Relaxed point defects in SnPd3 (Pm-3m)

Each is one defect in a periodic cell, named by the atoms that it adds and removes. Nearby atoms may have rearranged, and its site needn't be the most stable one. Unless it was free, the lattice is the bulk crystal's, which may come from another functional.

One Pd vacancy (Pd35Sn12), relaxed in r2SCAN:
47
Lattice="4.0016 8.0032 4.0016 4.0016 4.0016 -8.0032 -8.0032 4.0016 4.0016" pbc="T T T"
Sn 4.003 4.025 -7.98
Pd 2.047 4.014 -6.005
Pd 0.029 6.002 -6.002
Pd -1.997 6.006 -4.002
Pd 2.044 5.999 -4.016
Sn 0 8.003 -4.002
Sn 4 7.98 -4.025
Pd 1.997 10.001 -4.002
Pd 6.002 10.004 -4.002
Pd 0.003 2.001 -2.005
Pd -1.997 3.997 -1.995
Pd 2.001 4.002 -2.001
Pd -0.001 5.997 -1.999
Pd 3.998 6.003 -1.996
Pd -2.043 8.015 -2.001
Pd 1.993 8.001 -2.007
Pd -0.029 10.004 -2.001
Pd 4.003 9.999 -2.006
Pd 2.001 12.005 -2.001
Pd -1.949 2.002 0.019
Sn -3.999 3.998 0.002
Sn 0.001 3.977 0.026
Pd -5.997 6.006 -0.005
Pd -2.001 6.002 0
Pd 1.996 5.999 0.005
Sn -4.002 8.028 -0.026
Sn -0.003 8.007 -0.002
Sn 4.002 8.003 0
Pd -2.052 10.003 -0.019
Pd 1.998 10.001 -0.005
Sn -0.004 12.001 -0.005
Sn 4.004 12.005 -0.005
Pd -5.995 4.004 2.007
Pd -1.958 3.99 2.001
Pd 1.955 3.989 2.003
Pd -4 6.008 1.999
Pd -0.002 6.008 2.002
Pd -2.004 8.007 1.995
Pd 2.002 8.007 2.009
Pd 0 10.004 2.001
Pd -2.002 12.001 1.993
Pd 0.002 14 1.999
Pd -6.046 6.005 4.016
Sn -4.004 8.003 4.007
Sn 0.004 8.007 4.006
Pd -1.998 10.006 4.006
Pd -4.003 10.009 6.008
